Relaxed surfaces of Ga2Mo3W3Te6 (P-6)

Miller indices refer to the conventional cell with roughly a = 9.2 Å, c = 4.6 Å. A slab's termination, or an adsorbate's site, needn't be the most stable one. Unless it was free, the lattice is the bulk crystal's, which may come from another functional.

A (10-10) slab (4 Ga, 6 Mo, 12 Te and 6 W atoms), relaxed in r2SCAN+rVV10 with the first 10 atoms held:
28
Lattice="4.5679 0 0 0 9.257 0 0 0 28.9711" pbc="T T F"
Mo 0 3.611 11.637
W 2.284 5.111 11.919
Te 2.284 2.456 12.952
Ga 0 0 13.157
Te 0 5.669 13.584
Te 2.284 8.207 15.387
Ga 2.284 4.628 15.829
Te 0 2.164 16.051
Mo 0 8.768 17.045
W 2.284 1.001 17.367
Te 2.284 3.528 7.401
Te 0 6.745 7.986
Ga 2.284 9.066 8.374
Mo 0 4.106 9.021
W 2.284 5.597 9.333
Te 0 1.415 9.877
W 2.284 3.137 10.191
Mo 0 6.128 10.766
Te 2.284 7.856 11.138
Te 0 6.048 17.851
W 2.284 7.787 18.229
Mo 0 1.515 18.8
Te 2.284 3.229 19.111
Mo 0 8.273 19.671
W 2.284 0.518 19.952
Ga 0 4.847 20.62
Te 2.284 7.129 21.018
Te 0 1.093 21.575

A (11-20) slab (6 Ga, 9 Mo, 18 Te and 9 W atoms), relaxed in r2SCAN+rVV10 with the first 22 atoms held:
42
Lattice="4.5679 0 0 0 16.0335 0 0 0 30.4238" pbc="T T F"
Te 2.284 4.902 11.643
Te 2.284 0.648 11.998
W 2.284 7.717 12.076
Te 2.284 10.484 12.765
Te 0 13.583 13.057
Mo 0 0.305 13.715
Te 0 7.368 13.797
Te 0 3.099 14.181
W 2.284 14.899 14.22
W 2.284 1.435 14.739
Ga 2.284 5.345 15.221
Ga 0 10.689 15.221
Mo 0 14.577 15.71
Mo 0 1.152 16.238
Te 2.284 12.919 16.271
Te 2.284 8.665 16.627
W 2.284 15.734 16.705
Te 2.284 2.467 17.394
Te 0 5.566 17.685
Mo 0 8.322 18.343
Te 0 15.385 18.425
Te 0 11.116 18.809
Te 2.284 8.575 7.376
Te 0 5.486 8.488
Mo 0 8.258 9.062
Te 0 11.075 9.446
W 2.284 6.828 9.581
W 2.284 9.402 10.063
Ga 2.284 12.778 10.887
Ga 0 2.957 10.988
Mo 0 6.547 11.086
Mo 0 9.164 11.57
W 2.284 6.889 18.895
W 2.284 9.46 19.368
Ga 2.284 13.071 19.446
Ga 0 3.261 19.566
Mo 0 6.6 20.386
Mo 0 9.215 20.873
Te 2.284 4.936 21.002
W 2.284 7.775 21.371
Te 2.284 10.554 21.966
Te 0 7.451 23.053

A (10-11) slab (6 Ga, 9 Mo, 18 Te and 9 W atoms), relaxed in r2SCAN+rVV10 with the first 18 atoms held:
42
Lattice="9.257 0 0 4.6285 9.2268 0 0 0 27.0965" pbc="T T F"
W 8.775 2.146 11.278
Te 7.093 6.652 11.339
Te 2.173 1.249 11.789
Mo 9.746 5.789 11.831
Te 3.204 5.087 12.231
Mo 7.751 4.258 12.703
Te 10.307 8.36 12.994
Mo 10.274 3.522 13.122
Ga 4.628 7.975 13.213
Ga 4.628 2.201 13.875
W 8.256 6.64 13.975
Te 8.217 1.83 14.086
W 10.74 5.914 14.388
Te 6.034 5.09 14.857
W 8.775 4.407 15.247
Te 7.093 8.913 15.308
Te 2.173 3.51 15.758
Mo 9.746 8.05 15.8
Te 7.107 4.281 7.335
Mo 9.691 3.427 7.96
Te 3.095 2.72 8.112
Mo 7.865 2.043 8.749
Te 10.281 6.054 9.032
Mo 0.914 1.358 9.14
Ga 4.726 5.026 9.187
W 8.224 4.399 9.998
Ga 9.861 8.926 10.007
Te 12.898 8.792 10.065
W 10.773 3.655 10.411
Te 6.041 2.83 10.935
Te 12.473 7.345 16.142
Mo 7.723 6.512 16.688
Ga 8.65 1.231 17.1
Te 5.601 1.404 17.067
Mo 10.312 5.766 17.102
Ga 4.543 5.178 17.907
W 8.334 8.808 17.929
Te 8.248 4.113 18.045
W 10.666 8.125 18.313
Te 6.18 7.475 19.042
W 8.832 6.725 19.119
Te 11.415 5.942 19.804

A (21-30) slab (8 Ga, 12 Mo, 24 Te and 12 W atoms), relaxed in r2SCAN+rVV10 with the first 30 atoms held:
56
Lattice="4.5679 0 0 0 24.4916 0 0 0 29.8961" pbc="T T F"
W 2.284 15.17 11.812
Mo 0 7.582 12.021
W 2.284 6.072 12.244
Ga 0 1.749 12.432
Te 0 10.238 13.006
Te 2.284 17.756 13.012
W 2.284 8.497 13.24
Te 0 14.502 13.436
Te 2.284 23.988 13.43
Mo 0 5.474 13.647
Te 2.284 3.74 13.884
Te 0 20.745 13.884
Ga 2.284 12.246 14.452
Mo 0 7.937 14.659
W 2.284 6.423 14.842
Mo 0 23.326 15.051
W 2.284 21.817 15.275
Ga 0 17.494 15.462
Te 0 1.491 16.037
Te 2.284 9.009 16.042
W 2.284 24.242 16.27
Te 0 5.755 16.466
Te 2.284 15.241 16.46
Mo 0 21.219 16.677
Te 0 11.998 16.914
Te 2.284 19.485 16.915
Ga 2.284 3.499 17.482
Mo 0 23.681 17.689
W 2.284 22.168 17.872
Mo 0 14.579 18.081
Te 2.284 16.811 7.344
Te 0 13.571 7.907
Mo 0 16.213 8.951
W 2.284 14.713 9.218
Ga 0 10.75 9.814
Te 0 18.924 9.822
W 2.284 17.172 10.131
Te 2.284 8.236 10.404
Mo 0 14.176 10.646
Te 0 4.977 10.881
Te 2.284 12.456 11.003
Mo 0 16.675 11.576
Ga 2.284 20.343 11.593
Ga 0 9.395 18.325
W 2.284 13.081 18.361
Te 0 17.268 18.912
Te 2.284 0.291 19.039
W 2.284 15.538 19.272
Te 0 21.511 19.494
Mo 0 12.539 19.781
Te 2.284 10.795 20.089
Ga 2.284 18.966 20.107
Mo 0 15.039 20.707
W 2.284 13.53 20.95
Te 2.284 16.181 22.015
Te 0 12.928 22.553

A (21-30) slab (12 Ga, 18 Mo, 36 Te and 18 W atoms), relaxed in r2SCAN+rVV10 with the first 30 atoms held:
84
Lattice="4.5679 0 0 0 24.4916 0 0 0 35.9562" pbc="T T F"
W 2.284 6.423 14.842
Mo 0 23.326 15.051
W 2.284 21.817 15.275
Ga 0 17.494 15.462
Te 0 1.491 16.037
Te 2.284 9.009 16.042
W 2.284 24.242 16.27
Te 0 5.755 16.466
Te 2.284 15.241 16.46
Mo 0 21.219 16.677
Te 0 11.998 16.914
Te 2.284 19.485 16.915
Ga 2.284 3.499 17.482
Mo 0 23.681 17.689
W 2.284 22.168 17.872
Mo 0 14.579 18.081
W 2.284 13.07 18.305
Ga 0 8.747 18.492
Te 2.284 0.262 19.072
Te 0 17.235 19.067
W 2.284 15.495 19.3
Te 2.284 6.494 19.49
Te 0 21.499 19.496
Mo 0 12.472 19.707
Te 0 3.251 19.944
Te 2.284 10.738 19.945
Ga 2.284 19.243 20.512
Mo 0 14.934 20.719
W 2.284 13.421 20.902
Mo 0 5.832 21.111
Te 2.284 16.861 7.276
Te 0 13.641 7.881
Mo 0 16.279 8.884
W 2.284 14.78 9.168
Te 0 19.005 9.741
Ga 0 10.506 10.008
W 2.284 17.25 10.055
Te 2.284 8.189 10.368
Mo 0 14.259 10.611
Te 0 4.949 10.893
Te 2.284 12.535 10.967
Mo 0 16.767 11.503
Ga 2.284 20.429 11.522
W 2.284 15.264 11.75
Mo 0 7.542 12.01
W 2.284 6.031 12.239
Te 2.284 17.848 12.926
Ga 0 1.829 12.984
Te 0 10.234 13.016
W 2.284 8.474 13.216
Te 0 14.675 13.444
Te 2.284 23.958 13.404
Mo 0 5.465 13.654
Te 2.284 3.742 13.935
Te 0 20.761 13.889
Ga 2.284 12.502 14.164
Mo 0 7.924 14.648
W 2.284 4.333 21.345
Ga 0 24.236 21.791
Te 0 8.488 22.044
Te 2.284 15.99 22.097
W 2.284 6.757 22.324
Te 2.284 22.065 22.514
Te 0 12.784 22.553
Mo 0 3.742 22.759
Te 2.284 1.992 22.961
Ga 2.284 10.396 22.995
Te 0 18.898 23.063
Mo 0 6.224 23.747
W 2.284 4.713 23.943
Mo 0 21.484 24.197
Ga 0 16.302 24.458
W 2.284 19.986 24.494
Te 0 24.187 25.01
Te 2.284 7.308 25.089
W 2.284 22.453 25.369
Te 0 4.062 25.588
Mo 0 19.46 25.918
Ga 2.284 1.713 25.966
Te 2.284 17.713 26.231
Mo 0 21.969 26.813
W 2.284 20.466 27.078
Te 2.284 23.109 28.101
Te 0 19.881 28.682

A (20-21) slab (8 Ga, 12 Mo, 24 Te and 12 W atoms), relaxed in r2SCAN+rVV10 with the first 26 atoms held:
56
Lattice="9.257 0 0 4.6285 12.1545 0 0 0 28.9811" pbc="T T F"
Ga 9.257 1.625 11.723
Te 12.461 10.728 11.737
W 8.775 7.637 11.797
Mo 7.751 10.099 12.454
Te 11.43 6.957 12.572
W 3.627 0.611 12.878
Mo 10.274 9.541 13.091
Te 2.464 3.196 13.396
W 6.112 0.06 13.506
Mo 5.118 2.54 14.143
Ga 4.628 8.538 14.233
Te 6.034 11.59 14.218
Te 5.678 5.351 14.403
Te 8.217 8.256 14.554
Te 7.833 2.007 14.75
Ga 9.257 5.059 14.735
W 8.775 11.071 14.809
Mo 3.122 1.378 15.467
Te 11.43 10.39 15.585
W 3.627 4.045 15.891
Mo 5.646 0.819 16.104
Te 11.721 6.629 16.409
W 6.112 3.494 16.519
Te 1.406 2.868 17.231
Mo 5.118 5.974 17.155
Ga 4.628 11.971 17.246
Te 7.116 8.373 7.365
Mo 9.701 7.795 8.239
Te 10.303 10.611 8.426
Te 3.103 7.137 8.607
Ga 4.73 9.639 8.873
Mo 7.875 6.713 9.425
W 8.227 9.34 9.846
Mo 10.177 6.196 10.018
Te 7.1 11.925 10.387
W 10.778 8.763 10.483
Mo 9.751 11.238 11.108
Te 6.04 8.164 11.252
Te 5.691 1.882 11.382
Ga 5.128 4.976 11.417
Te 8.244 4.808 11.474
Te 5.624 8.815 17.528
Ga 8.73 8.589 17.585
Te 8.207 11.717 17.573
Te 7.846 5.428 17.709
W 4.144 2.364 17.842
Mo 3.091 4.824 18.498
Te 6.804 1.662 18.584
W 3.697 7.38 18.937
Mo 5.681 4.247 19.139
W 6.028 6.862 19.524
Ga 9.169 3.968 20.09
Te 10.799 6.486 20.417
Te 3.599 2.965 20.535
W 4.193 5.775 20.728
Te 6.777 5.277 21.636

A (20-21) slab (12 Ga, 18 Mo, 36 Te and 18 W atoms), relaxed in r2SCAN+rVV10 with the first 26 atoms held:
84
Lattice="9.257 0 0 4.6285 12.1545 0 0 0 35.0068" pbc="T T F"
Te 7.833 2.007 14.75
Ga 9.257 5.059 14.735
W 8.775 11.071 14.809
Mo 3.122 1.378 15.467
Te 11.43 10.39 15.585
W 3.627 4.045 15.891
Mo 5.646 0.819 16.104
Te 11.721 6.629 16.409
W 6.112 3.494 16.519
Te 1.406 2.868 17.231
Mo 5.118 5.974 17.155
Ga 4.628 11.971 17.246
Te 5.678 8.784 17.416
Te 8.217 11.69 17.567
Ga 9.257 8.492 17.748
W 4.146 2.35 17.822
Te 7.833 5.441 17.763
Mo 3.122 4.812 18.48
Te 6.801 1.669 18.598
W 3.627 7.478 18.904
Mo 5.646 4.253 19.116
Te 11.721 10.062 19.421
W 6.112 6.927 19.532
Te 10.663 6.302 20.244
Mo 5.118 9.407 20.168
Ga 9.257 3.25 20.259
Te 7.093 8.285 7.409
Mo 9.682 7.729 8.272
Te 10.285 10.555 8.439
Te 3.088 7.079 8.627
Ga 4.733 9.566 8.872
Mo 7.862 6.655 9.488
W 8.223 9.279 9.873
Mo 10.173 6.141 10.057
Te 7.109 11.891 10.382
W 10.77 8.714 10.492
Mo 9.752 11.203 11.126
Te 6.045 8.127 11.295
Te 5.691 1.846 11.383
Ga 5.244 4.942 11.385
Te 8.285 4.752 11.545
Te 12.466 10.686 11.754
W 8.781 7.577 11.854
Ga 9.453 1.265 12.107
Mo 7.756 10.072 12.458
Te 11.447 6.947 12.572
W 3.635 0.602 12.874
Mo 10.275 9.508 13.1
Te 2.484 3.195 13.373
W 6.116 0.048 13.517
Ga 4.349 8.642 14.023
Mo 5.126 2.519 14.123
Te 6.032 11.577 14.241
Te 5.671 5.346 14.409
Te 8.226 8.253 14.593
Te 1.039 0.063 20.38
Te 3.593 2.973 20.574
Te 7.841 8.881 20.745
W 4.139 5.803 20.854
Ga 9.522 11.776 21.042
Mo 12.377 8.26 21.486
Te 6.78 5.105 21.629
W 12.887 10.94 21.9
Mo 5.641 7.701 22.134
Te 7.07 1.349 22.399
W 6.108 10.384 22.532
Ga 9.033 7.051 22.902
Mo 0.483 0.757 23.112
Te 10.662 9.775 23.245
Te 10.199 3.604 23.47
Ga 3.983 3.353 23.638
Te 3.582 6.468 23.6
Te 3.21 0.187 23.686
W 4.148 9.267 23.851
Mo 12.353 11.749 24.502
Te 6.799 8.574 24.621
W 8.32 2.156 24.898
Mo 5.685 11.189 25.131
W 1.403 1.653 25.47
Ga 9.151 10.915 26.114
Te 6.178 1.263 26.4
Te 12.874 9.905 26.544
W 8.835 0.571 26.704
Te 2.167 0.105 27.605

A (11-21) slab (8 Ga, 12 Mo, 24 Te and 12 W atoms), relaxed in r2SCAN+rVV10 with the first 30 atoms held:
56
Lattice="10.3227 0 0 -2.1293 10.1007 0 0 0 30.6337" pbc="T T F"
Mo 2.692 5.147 11.974
W 6.384 6.068 12.182
W 4.156 7.4 12.546
Ga 0.903 9.597 12.885
Te -1.385 7.128 12.99
Te 3.11 2.804 13.51
Mo 6.503 8.5 13.452
Te 7.002 3.687 13.622
Te 4.123 10.003 13.78
Te 10.146 0.811 13.872
W 4.621 5.221 13.927
Te 2.164 6.583 14.411
Ga -0.108 4.109 14.51
Mo 6.976 6.288 14.854
Mo 4.713 7.639 15.225
W 8.405 8.56 15.433
W 6.177 9.892 15.797
Ga 5.053 1.988 16.136
Te 0.636 9.62 16.242
Mo 0.331 0.892 16.704
Te 5.131 5.296 16.761
Te -1.3 6.179 16.874
Te 8.274 2.394 17.031
Te 1.844 3.303 17.124
W 6.642 7.713 17.178
Te 4.185 9.075 17.662
Ga 1.913 6.601 17.762
Mo -1.325 8.78 18.105
Mo 8.864 0.03 18.476
W 2.233 0.951 18.684
Te 3.835 5.814 7.362
W 4.269 3.653 8.993
W 2.205 4.899 9.358
Te 6.884 4.647 9.742
Ga -0.995 6.443 9.996
Te 4.8 1.188 10.142
Mo 4.48 6.039 10.158
W 2.641 2.841 10.643
Te 2.13 7.535 10.571
Te 6.011 8.424 10.637
Te 0.165 3.958 11.113
Ga 7.485 1.536 11.365
Mo 4.967 3.764 11.595
W -0.004 2.313 19.047
Ga 7.755 4.566 19.26
Te 4.771 2.098 19.498
Mo 2.321 3.262 20.024
Te 7.133 7.785 20.004
Te 0.689 8.669 20.083
Te 0.129 4.896 20.44
W 0.464 0.069 20.469
Ga 3.849 9.748 20.632
Te 8.388 1.466 20.911
Mo 2.742 1.222 21.302
Mo 0.698 2.465 21.653
Te 1.069 0.252 23.238

A (11-21) slab (12 Ga, 18 Mo, 36 Te and 18 W atoms), relaxed in r2SCAN+rVV10 with the first 30 atoms held:
84
Lattice="10.3227 0 0 -2.1293 10.1007 0 0 0 37.1361" pbc="T T F"
Mo 4.713 7.639 15.225
W 8.405 8.56 15.433
W 6.177 9.892 15.797
Ga 5.053 1.988 16.136
Te 0.636 9.62 16.242
Mo 0.331 0.892 16.704
Te 5.131 5.296 16.761
Te -1.3 6.179 16.874
Te 8.274 2.394 17.031
Te 1.844 3.303 17.124
W 6.642 7.713 17.178
Te 4.185 9.075 17.662
Ga 1.913 6.601 17.762
Mo -1.325 8.78 18.105
Mo 8.864 0.03 18.476
W 2.233 0.951 18.684
W 0.005 2.283 19.048
Ga 7.075 4.48 19.387
Te 4.787 2.011 19.493
Mo 2.352 3.384 19.955
Te 7.153 7.788 20.012
Te 0.722 8.671 20.125
Te -0.027 4.886 20.282
W 0.47 0.104 20.429
Te 3.866 5.795 20.375
Te 8.336 1.466 20.913
Ga 3.935 9.093 21.013
Mo 2.826 1.171 21.356
Mo 0.563 2.522 21.727
W 4.255 3.443 21.935
Te 3.772 5.734 7.384
W 4.225 3.592 9.034
W 2.165 4.835 9.403
Te 6.842 4.593 9.744
Ga -1.148 6.469 10.027
Te 4.816 1.148 10.202
Mo 4.437 5.987 10.168
Te 2.092 7.473 10.584
Te 6.001 8.378 10.612
W 2.613 2.79 10.712
Te 0.11 3.887 11.083
Ga 7.548 1.504 11.452
Mo 4.942 3.734 11.622
Mo 2.633 5.11 12.026
W 6.37 6.042 12.178
W 4.153 7.38 12.542
Ga 1.24 9.729 12.521
Te -1.378 7.118 13.001
Mo 6.504 8.485 13.445
Te 3.133 2.801 13.58
Te 6.999 3.679 13.649
Te 4.11 10.006 13.782
Te 10.127 0.793 13.867
W 4.614 5.213 13.934
Ga -0.046 4.291 14.104
Te 2.17 6.591 14.44
Mo 6.975 6.289 14.858
W 2.027 4.773 22.291
Te 6.804 4.494 22.728
Ga -1.282 6.792 23.024
Mo 4.382 5.883 23.206
Te 0.996 0.195 23.273
Te 4.883 1.064 23.374
Te 2 7.391 23.505
Te 5.868 8.279 23.588
W 2.487 2.608 23.687
Te 0.028 3.969 24.15
Ga 7.711 1.372 24.625
Mo 4.848 3.684 24.619
Mo 2.596 5.045 24.983
W 6.324 5.964 25.149
W 4.061 7.321 25.535
Ga 1.41 9.562 25.689
Te -1.463 7.136 26.047
Te 2.981 2.71 26.525
Mo 6.385 8.285 26.48
Te 6.89 3.604 26.587
Te 4.151 9.909 26.902
W 4.538 5.097 26.969
Ga -0.168 4.598 27.111
Te 2.138 6.498 27.414
Mo 6.81 6.252 27.777
Mo 4.771 7.494 28.131
Te 5.154 5.296 29.731

A (30-31) slab (10 Ga, 15 Mo, 30 Te and 15 W atoms), relaxed in r2SCAN+rVV10 with the first 40 atoms held:
70
Lattice="9.257 0 0 4.6285 15.8765 0 0 0 29.3638" pbc="T T F"
Ga 4.628 10.479 11.792
W 8.775 13.075 11.877
W 3.627 2.439 11.965
Te 2.464 5.075 11.983
Mo 7.751 15.617 12.055
Te 8.217 10.263 12.16
Te 5.678 7.382 12.563
W 6.112 2.017 12.686
Mo 5.118 4.573 12.841
Te 11.43 12.554 12.768
Mo 10.274 15.19 12.786
Ga 9.257 7.158 12.945
Te 1.406 1.539 13.504
Te 7.833 4.165 13.538
Ga 4.628 14.422 14.098
W 4.146 1.142 14.183
W 3.627 6.382 14.272
Te 11.721 9.018 14.29
Mo 3.122 3.684 14.361
Te 8.217 14.206 14.467
Te 5.678 11.325 14.869
W 6.112 5.96 14.993
Te 6.801 0.621 15.074
Mo 5.646 3.256 15.093
Mo 5.118 8.516 15.147
Ga 9.257 11.101 15.252
Te 10.663 5.482 15.811
Te 7.833 8.108 15.845
Ga 9.257 2.488 16.405
W 4.146 5.085 16.49
W 3.627 10.325 16.578
Te 11.721 12.961 16.596
Mo 3.122 7.626 16.668
Te 3.588 2.273 16.774
Te 5.678 15.267 17.176
W 6.112 9.903 17.3
Te 6.801 4.563 17.381
Mo 5.646 7.199 17.399
Mo 5.118 12.459 17.454
Ga 9.257 15.044 17.558
Te 7.111 12.917 7.403
Te 10.3 15.331 8.003
Mo 9.69 12.517 8.374
Ga 4.769 14.463 8.625
Te 12.358 11.946 8.873
W 8.228 14.362 9.636
Te 2.477 1.134 9.665
Mo 7.861 11.702 9.763
Te 5.684 3.415 10.286
Mo 10.158 11.298 10.442
W 10.775 13.912 10.369
Mo 5.128 0.612 10.521
Ga 9.4 2.847 11.069
Te 7.824 0.196 11.236
Te 6.04 13.477 11.252
Te 10.68 9.451 18.121
Te 7.851 12.037 18.082
Ga 9.087 6.818 18.303
W 4.141 9.038 18.812
W 12.988 14.214 18.886
Mo 12.355 11.614 18.994
Te 3.583 6.233 19.052
W 6.053 13.804 19.561
Te 6.798 8.507 19.693
Mo 5.686 11.163 19.728
Te 10.813 13.633 20.515
Ga 9.145 11.088 20.713
W 4.214 12.993 20.97
Te 3.61 10.183 21.343
Te 6.792 12.677 21.96

A (10-12) slab (10 Ga, 15 Mo, 30 Te and 15 W atoms), relaxed in r2SCAN+rVV10 with the first 24 atoms held:
70
Lattice="9.257 0 0 0 16.6716 0 0 0 25.229" pbc="T T F"
Mo 5.646 9.105 10.736
W 8.775 0.498 10.813
Te 2.173 16.177 11.096
Ga 0 7.643 11.152
Te 3.588 7.232 11.269
Te 5.678 13.835 11.763
Te 7.093 4.86 11.945
Ga 0 13.409 11.884
Mo 0.489 3.904 12.217
W 3.627 11.931 12.306
Te 3.204 3.127 12.439
W 6.112 11.127 12.535
Mo 7.751 2.21 12.7
Te 1.406 10.216 12.794
Mo 1.017 1.395 12.932
W 4.146 9.459 13.01
Te 6.801 8.467 13.292
Ga 4.628 16.605 13.349
Te 8.217 16.194 13.466
Te 1.05 6.125 13.96
Ga 4.628 5.699 14.081
Te 2.464 13.821 14.142
Mo 5.118 12.866 14.414
W 8.256 4.221 14.502
Te 5.569 12.4 7.172
Te 7.096 3.437 7.45
Ga 0.371 11.47 7.842
Te 3.089 1.895 7.902
Mo 0.425 2.594 7.938
W 3.655 10.605 8.001
W 6.016 9.88 8.228
Te 1.512 8.788 8.29
Mo 7.85 0.961 8.39
Mo 0.98 0.259 8.602
W 4.201 8.276 8.694
Te 6.785 7.295 8.758
Ga 5.29 14.856 8.857
Te 8.342 14.933 9.021
Ga 4.896 3.961 9.475
Te 0.991 4.854 9.561
Te 2.452 12.597 9.752
Mo 5.1 11.661 9.976
W 8.203 2.993 10.087
W 1.515 2.186 10.321
Te 7.798 10.889 10.253
Mo 3.071 9.9 10.496
Te 6.039 1.236 10.62
Te 7.845 12.105 14.599
W 1.533 3.438 14.734
Mo 3.094 11.145 14.918
Te 6.087 2.449 14.995
Mo 5.703 10.333 15.149
W 8.795 1.709 15.252
Te 2.185 0.751 15.491
Te 3.648 8.478 15.654
Ga 8.973 9.407 15.767
Te 5.534 15.082 16.266
Te 7.101 6.047 16.408
Ga 8.609 15.139 16.384
Mo 0.434 5.07 16.552
W 3.648 13.067 16.629
W 6.039 12.371 16.831
Te 3.136 4.527 16.877
Mo 7.877 3.48 17.021
Mo 0.97 2.754 17.249
W 4.214 10.735 17.285
Ga 4.297 1.858 17.391
Te 1.557 11.448 17.406
Te 6.796 9.928 17.843
Te 8.307 0.934 18.016

A (10-12) slab (10 Ga, 15 Mo, 30 Te and 15 W atoms), relaxed in r2SCAN+rVV10 with the first 30 atoms held:
70
Lattice="9.257 0 0 0 16.6716 0 0 0 27.4255" pbc="T T F"
Te 3.588 7.232 11.269
Te 5.678 13.835 11.763
Te 7.093 4.86 11.945
Ga 0 13.409 11.884
Mo 0.489 3.904 12.217
W 3.627 11.931 12.306
Te 3.204 3.127 12.439
W 6.112 11.127 12.535
Mo 7.751 2.21 12.7
Te 1.406 10.216 12.794
Mo 1.017 1.395 12.932
W 4.146 9.459 13.01
Te 6.801 8.467 13.292
Ga 4.628 16.605 13.349
Te 8.217 16.194 13.466
Te 1.05 6.125 13.96
Ga 4.628 5.699 14.081
Te 2.464 13.821 14.142
Mo 5.118 12.866 14.414
W 8.256 4.221 14.502
Te 7.833 12.089 14.635
W 1.483 3.417 14.731
Mo 3.122 11.171 14.897
Te 6.034 2.506 14.991
Mo 5.646 10.357 15.129
W 8.775 1.749 15.206
Te 2.173 0.757 15.489
Ga 0 8.895 15.545
Te 3.588 8.484 15.662
Te 5.678 15.086 16.156
Te 5.611 12.453 7.251
W 3.696 10.609 7.995
Te 1.534 8.865 8.218
W 6.029 9.883 8.212
W 4.187 8.307 8.637
Te 6.829 7.293 8.739
Ga 4.472 14.641 8.983
Te 0.984 4.713 9.38
Ga 5.009 5.027 9.662
Te 2.406 12.522 9.775
Mo 5.106 11.645 10.015
W 8.319 2.891 10.165
Te 7.803 10.895 10.255
W 1.387 2.157 10.393
Te 6.136 1.188 10.451
Mo 3.099 9.884 10.497
Ga 0.223 7.423 10.688
Mo 5.686 9.097 10.742
W 8.8 0.591 10.836
Te 2.127 16.226 10.979
Te 7.129 6.08 16.397
Mo 0.452 5.038 16.617
W 3.593 13.195 16.684
Ga 9.061 14.886 16.72
Te 3.129 4.422 16.922
W 6.137 12.415 16.927
Mo 7.875 3.491 17.055
Te 1.456 11.423 17.187
Mo 0.92 2.758 17.286
W 4.159 10.686 17.402
Ga 4.266 0.655 17.725
Te 6.854 9.78 17.668
Te 8.259 0.895 17.988
Ga 4.814 7.642 18.432
Te 2.448 15.022 18.616
Mo 5.078 13.991 18.816
Te 7.744 13.408 19.143
Mo 3.244 12.442 19.236
Mo 5.553 11.706 19.451
Te 3.639 9.832 20.122

A (10-12) slab (16 Ga, 24 Mo, 48 Te and 24 W atoms), relaxed in r2SCAN+rVV10 with the first 32 atoms held:
112
Lattice="9.257 0 0 0 16.6716 0 0 0 34.0152" pbc="T T F"
Te 7.833 12.089 14.635
W 1.483 3.417 14.731
Mo 3.122 11.171 14.897
Te 6.034 2.506 14.991
Mo 5.646 10.357 15.129
W 8.775 1.749 15.206
Te 2.173 0.757 15.489
Ga 0 8.895 15.545
Te 3.588 8.484 15.662
Te 5.678 15.086 16.156
Te 7.093 6.111 16.338
Ga 0 14.661 16.278
Mo 0.489 5.156 16.611
W 3.627 13.182 16.699
Te 3.204 4.379 16.832
W 6.112 12.379 16.928
Mo 7.751 3.461 17.093
Te 1.406 11.467 17.187
Mo 1.017 2.647 17.325
W 4.146 10.711 17.403
Ga 4.628 1.185 17.742
Te 6.801 9.718 17.686
Te 8.217 0.774 17.859
Te 1.05 7.376 18.353
Ga 4.628 6.951 18.474
Te 2.464 15.073 18.535
Mo 5.118 14.118 18.807
W 8.256 5.472 18.895
Te 7.833 13.34 19.028
W 1.483 4.669 19.124
Mo 3.122 12.423 19.29
Te 6.034 3.757 19.384
Te 5.59 12.361 7.213
W 3.693 10.513 7.995
Te 1.549 8.758 8.243
W 6.032 9.809 8.203
Te 6.863 7.239 8.743
W 4.206 8.218 8.674
Ga 4.499 14.56 8.956
Te 0.953 4.714 9.383
Ga 4.981 5.054 9.667
Te 2.417 12.46 9.74
Mo 5.116 11.591 9.987
W 8.309 2.882 10.181
Te 7.813 10.854 10.222
Te 6.161 1.13 10.389
W 1.384 2.162 10.392
Mo 3.114 9.822 10.495
Ga 0.171 7.439 10.697
Mo 5.713 9.049 10.739
W 8.817 0.574 10.859
Te 2.156 16.239 10.924
Te 3.633 7.189 11.364
Te 5.684 13.823 11.734
Te 7.067 4.814 11.975
Ga 0.188 12.957 11.979
Mo 0.477 3.926 12.181
W 3.637 11.895 12.282
Te 3.191 3.181 12.437
W 6.125 11.117 12.507
Mo 7.718 2.166 12.687
Ga 4.495 0.247 12.842
Te 1.409 10.169 12.795
Mo 1.055 1.381 12.928
W 4.18 9.444 13.009
Te 6.845 8.491 13.3
Te 8.283 16.197 13.503
Te 1.016 6.12 13.958
Te 2.481 13.811 14.123
Ga 4.728 5.351 14.156
Mo 5.117 12.863 14.419
W 8.257 4.207 14.494
Mo 5.645 11.624 19.533
W 8.774 3.001 19.592
Ga 9.181 10.459 19.827
Te 2.157 2.023 19.901
Te 3.616 9.739 20.063
Te 5.611 16.323 20.53
Te 7.053 7.343 20.727
Mo 0.456 6.421 21.01
W 3.592 14.446 21.09
Ga 0.132 15.603 21.149
Te 3.203 5.673 21.235
W 6.141 13.671 21.331
Mo 7.741 4.721 21.515
Te 1.432 12.669 21.588
Mo 1.006 3.929 21.744
W 4.153 11.942 21.827
Ga 4.401 2.844 22.015
Te 6.817 11.034 22.053
Te 8.206 2.028 22.275
Te 0.989 8.654 22.674
Te 2.476 16.282 23.033
Mo 5.068 15.265 23.185
W 8.188 6.771 23.283
Ga 4.454 8.403 23.312
W 1.485 6.004 23.527
Mo 3.25 13.702 23.645
Te 7.734 14.681 23.575
Te 6.069 4.986 23.8
Mo 5.555 12.971 23.859
W 8.773 4.264 24.019
Te 2.213 3.375 24.293
Ga 8.902 10.827 24.323
Te 3.644 11.11 24.575
Ga 0.155 1.248 25.037
Te 7.032 8.598 25.21
Mo 0.417 7.6 25.384
Te 3.086 7.039 25.724
Mo 7.856 6.031 25.835
Mo 0.916 5.322 26.049
Te 8.277 3.437 26.748
